Relaxed structures from a DFT study of an O vacancy holding one H in amorphous In-Ga-Zn oxide (In:Ga:Zn = 1:1:4)

They can include metastable forms and reference structures, such as a clean host or a free molecule. Learned potentials proposed many of the starting structures, and made any amorphous part.

A periodic cell (Ga12HIn12O83Zn48, charge +1), relaxed in r2SCAN:
156
Lattice="12.4607 0 0 0 12.4607 0 0 0 12.4607" pbc="T T T"
O 2.02 2.316 0.019
Zn 3.898 3.054 0.038
O 11.322 11.301 0.022
Zn 5.837 12.09 0.043
Zn 2.337 0.448 0.121
Zn 11.254 8.591 0.126
O 2.57 9.837 0.128
O 11.141 6.371 0.159
O 7.53 7.834 0.155
Zn 9.367 10.529 0.155
O 7.811 11.641 0.338
H 12.064 6.68 0.447
Zn 6.967 2.751 0.533
Zn 7.581 5.875 0.456
In 2.263 7.865 0.522
O 11.539 1.56 0.597
O 3.25 4.851 0.608
O 4.129 0.06 0.811
Ga 4.491 6.114 1.071
O 0.354 7.838 1.234
In 0.26 3.092 1.305
O 8.566 1.905 1.448
O 5.491 9.893 1.439
Ga 11.825 12.431 1.425
O 5.301 2.888 1.486
Zn 3.707 10.736 1.45
O 1.157 11.912 1.527
O 10.63 3.95 1.636
O 10.044 9.334 1.642
O 6.08 5.767 1.812
Zn 8.401 8.36 1.827
Ga 10.538 5.784 1.894
O 8.853 6.406 1.939
Zn 8.05 0.163 2.113
O 3.478 7.268 2.173
Zn 4.666 1.194 2.314
Zn 2.812 3.98 2.414
O 1.002 4.711 2.4
Zn 5.038 8.49 2.713
O 3.041 2.076 2.878
O 6.212 0.259 3.114
In 9.389 2.941 3.085
O 11.244 12.078 3.094
Zn 5.768 3.916 3.196
Zn 7.354 6.236 3.215
Zn 0.442 7.77 3.2
O 7.091 8.58 3.242
O 3.098 10.466 3.23
Ga 1.339 11.022 3.214
Zn 6.683 10.634 3.28
O 7.704 4.161 3.439
O 0.174 2.378 3.475
O 11.295 6.454 3.49
O 0.172 9.672 3.547
O 8.573 11.255 3.489
In 10.536 10.154 3.551
O 4.008 4.779 3.674
Ga 1.815 1.733 4.151
In 12.422 4.657 4.231
Ga 3.413 6.473 4.163
Zn 11.546 0.966 4.416
O 1.6 6.773 4.405
O 4.81 7.616 4.407
O 1.425 12.405 4.539
O 9.563 1.471 4.608
O 10.426 4.03 4.701
Zn 5.863 1.2 4.841
Zn 3.94 11.025 4.84
O 8.073 6.629 4.981
Zn 10.086 7.057 5.01
O 5.654 3.085 5.149
Zn 8.528 4.697 5.12
O 5.834 10.324 5.063
Zn 8.583 12.324 5.142
In 6.507 8.314 5.344
O 10.487 8.937 5.294
Zn 3.825 3.771 5.551
O 2.225 2.678 5.664
O 4.382 0.274 5.796
O 3.433 5.706 6.122
O 2.67 10.498 6.239
O 11.934 1.366 6.281
O 0.431 4.856 6.288
O 7.124 0.604 6.363
In 10.138 2.58 6.433
Zn 1.581 6.437 6.367
Ga 1.415 11.853 6.353
O 12.317 11.01 6.638
Zn 5.861 11.584 6.579
O 8.462 3.755 6.741
Zn 12.111 9.135 6.728
O 9.331 11.441 6.732
Zn 9.333 9.547 6.845
O 10.018 6.347 6.909
Zn 8.064 6.37 7.117
O 7.726 8.445 7.072
In 6.499 3.345 7.162
O 4.924 7.999 7.233
In 0.847 2.739 7.273
O 6.377 5.496 7.263
Zn 3.802 1.177 7.448
Ga 4.705 6.184 7.362
O 1.252 8.04 7.473
Zn 11.037 12.192 7.528
O 4.384 3.12 7.627
Zn 11.506 5.276 7.619
In 3.273 9.197 7.62
O 1.873 0.616 7.711
Zn 8.253 0.166 7.972
O 11.366 3.42 8.059
O 5.209 10.517 8.08
O 9.79 1.317 8.156
O 10.711 8.976 8.19
Zn 6.338 8.874 8.386
Zn 10.148 7.249 8.705
O 1.82 3.427 9.032
O 3.893 5.749 8.982
O 4.949 0.773 9.093
Ga 3.567 3.917 9.109
O 7.061 3.09 9.213
O 11.883 6.333 9.308
Zn 0.945 0.121 9.374
O 11.619 11.662 9.397
Ga 10.604 2.359 9.508
Ga 5.695 11.597 9.49
O 7.508 11.806 9.521
In 0.927 7.766 9.622
O 2.961 8.813 9.644
Zn 10.996 9.926 9.879
O 9.049 6.249 9.97
O 12.301 1.675 10.086
Ga 5.76 2.136 10.088
O 6.619 8.408 10.143
Zn 8.234 4.344 10.194
Zn 3.782 7.022 10.37
O 4.395 3.257 10.632
O 10.164 3.765 10.685
Zn 0.997 3.014 10.798
Zn 10.906 5.517 10.802
Zn 8.379 7.891 10.801
Zn 3.183 10.408 10.79
O 1.872 11.864 10.932
O 9.666 1.293 10.967
O 0.036 9.08 10.974
Zn 11.268 0.228 11.078
Zn 8.104 0.293 11.1
O 5.103 10.822 11.079
O 1.927 6.728 11.201
O 9.771 9.202 11.24
O 6.454 1.334 11.613
Zn 1.5 5.029 11.993
In 5.891 8.976 12.001
Zn 0.755 10.582 12.039
O 7.781 4.224 12.081
O 4.462 7.392 12.124
Zn 9.832 2.682 12.434

A periodic cell (Ga12HIn12O83Zn48, charge +1), relaxed in HSE06:
156
Lattice="12.4607 0 0 0 12.4607 0 0 0 12.4607" pbc="T T T"
O 2.02 2.311 0.031
Zn 3.892 3.061 0.032
O 11.333 11.314 0.019
Zn 5.836 12.078 0.03
Zn 2.344 0.441 0.133
O 7.534 7.852 0.147
Zn 11.252 8.588 0.121
O 2.564 9.83 0.126
O 11.145 6.369 0.176
Zn 9.375 10.534 0.158
O 7.82 11.656 0.339
Zn 6.963 2.762 0.521
Zn 7.564 5.897 0.461
H 12.06 6.694 0.469
In 2.27 7.869 0.522
O 11.544 1.575 0.624
O 3.246 4.848 0.621
O 4.134 0.039 0.817
Ga 4.483 6.11 1.064
O 0.366 7.824 1.225
In 0.26 3.108 1.307
O 8.564 1.927 1.449
O 5.484 9.855 1.399
Ga 11.833 12.436 1.422
O 5.299 2.889 1.489
Zn 3.716 10.708 1.458
O 1.156 11.918 1.527
O 10.047 9.34 1.641
O 10.632 3.955 1.67
O 6.073 5.812 1.816
Zn 8.405 8.358 1.823
Ga 10.539 5.786 1.904
O 8.855 6.408 1.942
Zn 8.043 0.178 2.108
O 3.49 7.278 2.155
Zn 4.662 1.188 2.302
Zn 2.809 3.977 2.428
O 0.996 4.695 2.438
Zn 5.118 8.437 2.676
O 3.051 2.077 2.907
O 6.215 0.266 3.123
In 9.374 2.949 3.09
O 11.26 12.076 3.089
Zn 5.752 3.897 3.212
Zn 7.368 6.2 3.219
Zn 0.455 7.77 3.195
O 3.081 10.49 3.23
Ga 1.327 11.033 3.211
O 7.127 8.635 3.252
Zn 6.704 10.663 3.32
O 7.691 4.154 3.449
O 0.179 2.377 3.485
O 11.305 6.439 3.498
O 0.165 9.679 3.522
In 10.544 10.161 3.538
O 8.596 11.274 3.487
O 4.006 4.781 3.676
Ga 1.815 1.732 4.163
In 12.384 4.613 4.229
Ga 3.44 6.481 4.159
Zn 11.541 0.974 4.411
O 1.657 6.855 4.41
O 4.897 7.547 4.369
O 1.423 12.407 4.547
O 9.566 1.482 4.602
O 10.407 4.019 4.707
Zn 3.92 11.014 4.846
Zn 5.865 1.193 4.872
O 8.084 6.626 4.977
Zn 10.094 7.065 5.011
Zn 8.522 4.692 5.133
O 5.81 10.307 5.062
Zn 8.602 12.326 5.146
O 5.648 3.08 5.169
In 6.526 8.324 5.322
O 10.485 8.947 5.274
Zn 3.815 3.772 5.554
O 2.212 2.678 5.676
O 4.373 0.265 5.804
O 3.442 5.709 6.119
O 11.922 1.375 6.284
O 0.422 4.868 6.257
Zn 1.586 6.441 6.337
O 2.671 10.497 6.267
O 7.126 0.552 6.35
In 10.128 2.573 6.438
Ga 1.421 11.854 6.355
O 12.33 11.011 6.64
Zn 5.838 11.562 6.578
O 8.442 3.721 6.731
Zn 12.12 9.144 6.743
O 9.348 11.443 6.737
Zn 9.346 9.549 6.834
O 10.014 6.34 6.911
O 7.713 8.462 7.05
Zn 8.057 6.405 7.104
In 6.482 3.383 7.175
O 4.896 8.001 7.233
In 0.839 2.733 7.273
O 6.377 5.516 7.268
Ga 4.7 6.188 7.361
Zn 3.799 1.175 7.454
O 1.251 8.028 7.491
Zn 11.045 12.196 7.524
O 4.383 3.12 7.633
Zn 11.515 5.27 7.612
In 3.255 9.184 7.63
O 1.865 0.616 7.71
Zn 8.259 0.165 7.963
O 11.366 3.415 8.05
O 5.201 10.515 8.092
O 9.786 1.328 8.16
O 10.709 8.97 8.184
Zn 6.32 8.872 8.373
Zn 10.175 7.233 8.699
O 1.813 3.42 9.023
O 3.893 5.74 8.977
O 4.946 0.77 9.095
Ga 3.556 3.914 9.103
O 7.038 3.102 9.209
O 11.895 6.321 9.314
Zn 0.948 0.12 9.378
O 11.627 11.655 9.388
Ga 10.602 2.361 9.508
Ga 5.696 11.6 9.488
O 7.501 11.821 9.516
In 0.926 7.756 9.631
O 2.949 8.812 9.642
Zn 11.001 9.919 9.871
O 9.059 6.264 9.974
O 12.291 1.671 10.084
Ga 5.748 2.138 10.082
O 6.626 8.42 10.131
Zn 8.22 4.353 10.204
Zn 3.767 7.014 10.364
O 4.379 3.25 10.623
O 10.147 3.756 10.688
Zn 0.997 2.996 10.801
Zn 10.893 5.513 10.81
Zn 8.382 7.906 10.797
Zn 3.188 10.405 10.797
O 1.876 11.862 10.932
O 9.669 1.282 10.966
O 0.037 9.075 10.965
Zn 11.26 0.214 11.055
Zn 8.089 0.307 11.098
O 5.11 10.814 11.069
O 1.926 6.737 11.211
O 9.776 9.215 11.239
O 6.439 1.339 11.606
Zn 1.49 5.04 12.013
In 5.884 8.956 11.979
Zn 0.758 10.582 12.026
O 7.717 4.258 12.064
O 4.472 7.371 12.108
Zn 9.858 2.647 12.441

A periodic cell (Ga12HIn12O83Zn48, charge +1), relaxed in r2SCAN:
156
Lattice="12.4607 0 0 0 12.4607 0 0 0 12.4607" pbc="T T T"
O 1.878 2.448 0.002
Zn 3.936 3.183 0.047
Zn 5.829 12.097 0.038
Zn 2.286 0.505 0.111
O 11.243 6.203 0.097
Zn 11.376 8.278 0.071
O 2.538 10 0.117
Zn 9.434 10.397 0.15
O 7.505 7.849 0.159
O 7.872 11.56 0.311
Zn 7.534 5.895 0.435
Zn 6.972 2.749 0.52
Zn 0.762 5.904 0.48
In 2.421 8.031 0.497
O 11.537 1.496 0.592
O 3.326 4.887 0.665
O 4.098 0.171 0.755
Ga 4.512 6.166 1.11
O 0.521 7.792 1.293
O 8.566 1.907 1.43
O 5.459 9.962 1.424
Ga 11.832 12.342 1.391
In 0.254 2.885 1.489
O 5.32 2.912 1.504
Zn 3.705 10.863 1.451
O 10.657 3.883 1.631
O 1.193 12.078 1.603
O 10.088 9.252 1.656
Ga 10.566 5.75 1.803
Zn 8.402 8.341 1.833
O 6.087 5.775 1.864
O 8.877 6.375 1.873
Zn 8.062 0.142 2.052
O 0.919 4.755 2.101
O 3.496 7.327 2.195
Zn 4.64 1.249 2.296
Zn 2.813 4.079 2.374
Zn 4.981 8.556 2.742
O 2.961 2.139 2.801
O 6.191 0.268 3.053
In 9.383 2.948 3.091
O 11.241 12.095 3.077
Zn 5.763 3.951 3.2
Zn 7.416 6.208 3.194
O 7.03 8.576 3.208
O 3.111 10.51 3.223
Zn 6.672 10.65 3.248
Ga 1.357 11.077 3.218
Zn 0.489 7.808 3.254
O 11.299 6.467 3.426
O 7.717 4.161 3.464
O 0.198 9.71 3.535
In 10.536 10.158 3.524
O 8.565 11.267 3.456
O 0.238 2.521 3.596
O 3.961 4.802 3.726
Ga 1.885 1.773 4.203
In 12.443 4.787 4.245
Ga 3.387 6.476 4.291
Zn 11.588 0.956 4.424
O 1.524 6.607 4.436
O 1.409 0 4.54
O 4.678 7.745 4.485
O 9.603 1.474 4.594
O 10.45 4.059 4.687
Zn 5.855 1.198 4.787
O 8.083 6.653 4.945
Zn 3.954 10.993 4.865
Zn 10.087 7.075 4.971
O 5.652 3.082 5.109
Zn 8.575 4.726 5.138
O 5.862 10.348 5.05
Zn 8.575 12.35 5.106
In 6.48 8.31 5.317
O 10.451 8.96 5.258
Zn 3.861 3.799 5.593
O 2.302 2.661 5.728
O 4.379 0.289 5.751
O 3.449 5.715 6.207
O 7.111 0.659 6.336
O 11.96 1.416 6.264
O 0.419 4.821 6.327
O 2.68 10.546 6.268
Ga 1.395 11.866 6.345
In 10.17 2.588 6.425
Zn 1.595 6.372 6.641
O 12.254 11.078 6.554
Zn 5.859 11.613 6.572
O 8.482 3.728 6.732
Zn 12.056 9.188 6.678
O 9.28 11.456 6.7
Zn 9.259 9.565 6.804
O 10.004 6.332 6.855
O 7.678 8.43 7.046
In 6.519 3.299 7.12
Zn 8.051 6.379 7.1
O 6.39 5.466 7.164
In 0.846 2.772 7.269
O 4.867 7.984 7.306
Zn 3.798 1.168 7.415
O 1.153 8.208 7.35
Ga 4.745 6.17 7.452
Zn 10.987 12.166 7.534
O 4.41 3.099 7.616
Zn 11.469 5.272 7.647
In 3.164 9.148 7.63
O 1.859 0.627 7.701
Zn 8.229 0.202 7.946
O 5.201 10.521 8.041
O 9.811 1.295 8.149
O 11.364 3.414 8.094
O 10.613 8.999 8.135
Zn 6.29 8.869 8.377
H 1.868 6.217 8.547
Zn 10.062 7.268 8.649
O 1.875 3.429 9.034
O 4.945 0.729 9.057
Ga 3.643 3.89 9.118
O 7.019 3.034 9.187
O 4.234 5.635 9.161
Zn 0.909 0.057 9.299
O 11.683 6.321 9.337
O 11.629 11.566 9.381
Ga 10.594 2.355 9.519
Ga 5.705 11.558 9.465
O 7.508 11.824 9.491
In 0.958 7.506 9.581
O 2.968 8.775 9.689
O 8.89 6.232 9.879
Zn 11.048 9.787 9.854
O 12.292 1.636 10.068
Ga 5.757 2.051 10.086
O 6.726 8.621 10.145
Zn 8.128 4.325 10.164
Zn 3.62 6.882 10.446
O 4.309 3.064 10.642
Zn 1.299 2.689 10.673
O 10.083 3.724 10.713
Zn 3.177 10.43 10.736
Zn 10.652 5.552 10.803
Zn 8.375 7.888 10.801
O 0.096 8.94 10.896
O 1.855 11.921 10.899
Zn 11.259 0.153 11.023
O 9.687 1.233 10.958
Zn 8.126 0.221 11.101
O 5.083 10.859 11.076
O 9.878 9.049 11.275
O 1.828 6.635 11.422
O 6.494 1.302 11.619
Zn 0.724 10.521 11.84
O 7.599 4.271 12.015
In 5.894 9.022 11.99
O 4.463 7.436 12.125
Zn 9.86 2.606 12.435
O 11.385 11.236 12.439

A periodic cell (Ga12HIn12O83Zn48, charge +1), relaxed in HSE06:
156
Lattice="12.4607 0 0 0 12.4607 0 0 0 12.4607" pbc="T T T"
O 1.863 2.447 0.004
Zn 3.94 3.171 0.038
Zn 5.83 12.082 0.03
Zn 2.285 0.504 0.132
O 11.231 6.208 0.108
O 7.488 7.85 0.141
Zn 11.364 8.284 0.077
O 2.525 9.995 0.121
Zn 9.442 10.412 0.155
O 7.884 11.583 0.321
Zn 7.52 5.901 0.431
Zn 6.972 2.748 0.519
Zn 0.742 5.92 0.526
In 2.425 8.036 0.499
O 11.535 1.503 0.614
O 3.333 4.859 0.673
O 4.099 0.148 0.761
Ga 4.504 6.154 1.072
O 0.524 7.81 1.296
O 8.571 1.921 1.44
O 5.44 9.917 1.373
Ga 11.833 12.345 1.398
In 0.26 2.876 1.494
O 5.322 2.9 1.507
Zn 3.708 10.835 1.461
O 1.186 12.09 1.62
O 10.661 3.886 1.654
O 10.081 9.259 1.66
Ga 10.557 5.747 1.807
Zn 8.395 8.338 1.809
O 6.076 5.804 1.851
O 8.874 6.378 1.867
Zn 8.061 0.153 2.058
O 0.913 4.734 2.119
O 3.514 7.321 2.171
Zn 4.639 1.234 2.288
Zn 2.819 4.062 2.378
Zn 5.052 8.505 2.7
O 2.962 2.127 2.818
O 6.195 0.268 3.065
In 9.379 2.95 3.094
O 11.249 12.088 3.081
Zn 5.754 3.926 3.209
Zn 7.428 6.166 3.181
Zn 0.488 7.823 3.246
O 7.061 8.623 3.205
O 3.092 10.529 3.231
Ga 1.345 11.087 3.227
Zn 6.691 10.674 3.287
O 11.302 6.449 3.428
O 7.711 4.148 3.464
O 0.189 9.721 3.543
In 10.535 10.16 3.516
O 8.586 11.279 3.464
O 0.24 2.515 3.592
O 3.967 4.789 3.725
Ga 1.881 1.766 4.211
In 12.413 4.755 4.223
Ga 3.419 6.473 4.25
Zn 11.586 0.962 4.425
O 1.563 6.628 4.388
O 4.742 7.694 4.449
O 1.406 -0.001 4.56
O 9.61 1.485 4.591
O 10.439 4.051 4.687
Zn 5.856 1.186 4.823
O 8.085 6.644 4.928
Zn 3.936 10.965 4.883
Zn 10.082 7.081 4.968
O 5.842 10.325 5.046
O 5.649 3.074 5.125
Zn 8.568 4.714 5.143
Zn 8.598 12.351 5.117
O 10.446 8.964 5.244
In 6.503 8.314 5.282
Zn 3.853 3.799 5.596
O 2.281 2.676 5.722
O 4.371 0.27 5.762
O 3.434 5.719 6.202
O 7.12 0.607 6.323
O 11.956 1.426 6.268
O 0.413 4.847 6.289
O 2.678 10.529 6.307
In 10.165 2.583 6.428
Ga 1.41 11.863 6.36
Zn 1.572 6.427 6.468
O 12.282 11.071 6.598
Zn 5.853 11.586 6.567
O 8.465 3.697 6.719
Zn 12.056 9.189 6.691
O 9.305 11.455 6.711
Zn 9.267 9.563 6.803
O 9.988 6.327 6.852
O 7.661 8.439 7.018
In 6.502 3.344 7.131
O 6.376 5.487 7.136
Zn 8.034 6.41 7.078
In 0.845 2.778 7.26
O 4.817 7.98 7.323
O 1.142 8.147 7.327
Zn 3.808 1.146 7.433
Ga 4.724 6.171 7.449
Zn 10.995 12.168 7.545
O 4.411 3.086 7.613
Zn 11.471 5.271 7.624
O 1.86 0.631 7.708
In 3.118 9.117 7.655
Zn 8.241 0.204 7.941
O 5.223 10.524 8.05
O 11.373 3.414 8.074
O 10.611 8.993 8.139
O 9.816 1.311 8.151
Zn 6.263 8.858 8.358
Zn 10.084 7.252 8.642
H 2.051 6.354 8.786
O 1.875 3.445 9.017
O 4.961 0.718 9.06
Ga 3.649 3.88 9.109
O 6.995 3.059 9.186
O 4.283 5.602 9.163
Zn 0.908 0.065 9.309
O 11.697 6.303 9.324
O 11.628 11.577 9.397
Ga 10.603 2.363 9.514
Ga 5.731 11.552 9.464
O 7.523 11.845 9.496
In 0.937 7.504 9.629
O 2.944 8.834 9.703
O 8.899 6.25 9.887
Zn 11.033 9.8 9.854
O 12.294 1.652 10.068
Ga 5.755 2.048 10.08
O 6.726 8.637 10.125
Zn 8.126 4.331 10.174
Zn 3.548 6.859 10.404
O 4.291 3.037 10.63
Zn 1.303 2.705 10.664
O 10.086 3.73 10.7
Zn 10.648 5.56 10.802
Zn 8.368 7.911 10.794
Zn 3.187 10.466 10.753
O 0.076 8.94 10.896
O 1.845 11.935 10.914
Zn 11.264 0.172 11.031
O 9.693 1.246 10.96
Zn 8.126 0.242 11.11
O 5.099 10.857 11.069
O 9.868 9.066 11.277
O 1.807 6.637 11.484
O 6.485 1.306 11.616
Zn 0.723 10.521 11.831
O 7.605 4.271 12.021
In 5.863 8.987 11.952
O 4.446 7.406 12.082
Zn 9.866 2.608 12.437
O 11.392 11.25 12.444
